Relaxed surfaces of SrCu2Ge2 (I4/mmm)

Miller indices refer to the conventional cell with roughly a = 4.2 Å, c = 10.2 Å. A slab's termination, or an adsorbate's site, needn't be the most stable one. Unless it was free, the lattice is the bulk crystal's, which may come from another functional.

A (103) slab (8 Cu, 8 Ge and 4 Sr atoms), relaxed in r2SCAN:
20
Lattice="4.2509 0 0 -2.1255 8.1648 0 0 0 24.6927" pbc="T T F"
Cu 2.125 1.474 8.108
Sr 2.125 4.901 8.305
Ge 0 7.262 8.254
Ge 0 2.506 8.495
Cu 0 0.097 8.822
Cu 0 6.265 10.494
Ge 0 3.871 10.675
Sr 2.125 1.491 11.046
Ge 2.125 7.239 11.201
Cu 2.125 4.786 11.608
Cu 0 3.11 13.085
Ge 0 0.656 13.492
Sr 0 6.404 13.647
Ge 2.125 4.024 14.018
Cu 2.125 1.63 14.199
Cu 2.125 7.798 15.871
Ge 2.125 5.389 16.198
Ge 2.125 0.634 16.439
Sr 0 2.994 16.388
Cu 0 6.421 16.585

A (103) slab with H added as an adsorbate (16 Cu, 16 Ge, 1 H and 8 Sr atoms), relaxed in r2SCAN with the first 20 atoms held:
41
Lattice="2.1255 8.1648 0 -8.5019 0 0 0 0 24.6927" pbc="T T F"
Cu -6.376 1.474 6.858
Cu -2.125 1.474 6.858
Ge -4.251 7.262 7.004
Ge 0 7.262 7.004
Sr -6.376 4.901 7.055
Sr -2.125 4.901 7.055
Ge -4.251 2.506 7.245
Ge 0 2.506 7.245
Cu -4.251 0.097 7.572
Cu 0 0.097 7.572
Cu -4.251 6.265 9.244
Cu 0 6.265 9.244
Ge -4.251 3.871 9.425
Ge 0 3.871 9.425
Sr -6.376 1.491 9.796
Sr -2.125 1.491 9.796
Ge -6.376 7.239 9.951
Ge -2.125 7.239 9.951
Cu -6.376 4.786 10.358
Cu -2.125 4.786 10.358
Cu -4.246 3.089 11.816
Cu 0.005 3.094 11.826
Ge -4.238 0.639 12.165
Ge 0.017 0.649 12.187
Sr -4.248 6.379 12.399
Sr 0.009 6.357 12.39
Ge -6.367 3.975 12.763
Ge -2.123 3.979 12.768
Cu -2.114 1.584 12.947
Cu -6.355 1.575 12.958
Cu -6.365 7.792 14.598
Cu -2.137 7.809 14.581
Ge -6.366 5.37 14.931
Ge -2.124 5.39 14.92
Ge -2.123 0.595 15.149
Sr -4.238 2.986 15.149
Sr -0.005 2.984 15.143
Ge -6.374 0.618 15.204
Cu -4.246 6.414 15.333
Cu 0.005 6.392 15.372
H -2.123 1.746 16.312

A (103) slab with H added as an adsorbate (16 Cu, 16 Ge, 1 H and 8 Sr atoms), relaxed in r2SCAN with the first 20 atoms held:
41
Lattice="2.1255 8.1648 0 -8.5019 0 0 0 0 24.6927" pbc="T T F"
Cu -6.376 1.474 6.858
Cu -2.125 1.474 6.858
Ge -4.251 7.262 7.004
Ge 0 7.262 7.004
Sr -6.376 4.901 7.055
Sr -2.125 4.901 7.055
Ge -4.251 2.506 7.245
Ge 0 2.506 7.245
Cu -4.251 0.097 7.572
Cu 0 0.097 7.572
Cu -4.251 6.265 9.244
Cu 0 6.265 9.244
Ge -4.251 3.871 9.425
Ge 0 3.871 9.425
Sr -6.376 1.491 9.796
Sr -2.125 1.491 9.796
Ge -6.376 7.239 9.951
Ge -2.125 7.239 9.951
Cu -6.376 4.786 10.358
Cu -2.125 4.786 10.358
Cu -4.268 3.068 11.845
Cu 0.016 3.084 11.819
Ge 0.011 0.643 12.213
Ge -4.241 0.622 12.312
Sr -4.248 6.378 12.395
Sr 0.006 6.382 12.392
Ge -2.125 3.968 12.717
Ge -6.373 4.018 12.752
Cu -6.38 1.621 12.946
Cu -2.096 1.599 12.939
Cu -6.375 7.81 14.622
Cu -2.125 7.83 14.768
Ge -6.372 5.387 14.921
Ge -2.122 5.386 14.886
Sr -4.248 2.981 15.121
Sr 0.005 3.001 15.12
Ge -2.103 0.643 15.206
Ge -6.392 0.65 15.213
Cu -4.263 6.438 15.296
Cu 0.017 6.434 15.297
H -2.123 4.16 15.97

A (103) slab with H added as an adsorbate (16 Cu, 16 Ge, 1 H and 8 Sr atoms), relaxed in r2SCAN with the first 20 atoms held:
41
Lattice="2.1255 8.1648 0 -8.5019 0 0 0 0 24.6927" pbc="T T F"
Cu -6.376 1.474 6.858
Cu -2.125 1.474 6.858
Ge -4.251 7.262 7.004
Ge 0 7.262 7.004
Sr -6.376 4.901 7.055
Sr -2.125 4.901 7.055
Ge -4.251 2.506 7.245
Ge 0 2.506 7.245
Cu -4.251 0.097 7.572
Cu 0 0.097 7.572
Cu -4.251 6.265 9.244
Cu 0 6.265 9.244
Ge -4.251 3.871 9.425
Ge 0 3.871 9.425
Sr -6.376 1.491 9.796
Sr -2.125 1.491 9.796
Ge -6.376 7.239 9.951
Ge -2.125 7.239 9.951
Cu -6.376 4.786 10.358
Cu -2.125 4.786 10.358
Cu -4.236 3.1 11.833
Cu 0.035 3.09 11.813
Ge -4.24 0.646 12.199
Ge 0.024 0.641 12.234
Sr -4.258 6.387 12.392
Sr 0.009 6.386 12.395
Ge -2.082 3.927 12.747
Ge -6.37 4.001 12.764
Cu -2.117 1.528 12.989
Cu -6.349 1.597 12.955
Cu -6.406 7.769 14.63
Cu -2.132 7.832 14.559
Ge -2.223 5.423 14.843
Ge -6.375 5.35 14.942
Sr -4.27 2.95 15.138
Sr -0.001 2.958 15.112
Ge -6.404 0.626 15.208
Ge -2.129 0.61 15.263
Cu -4.298 6.436 15.367
Cu -0.002 6.395 15.4
H -0.957 5.15 15.988
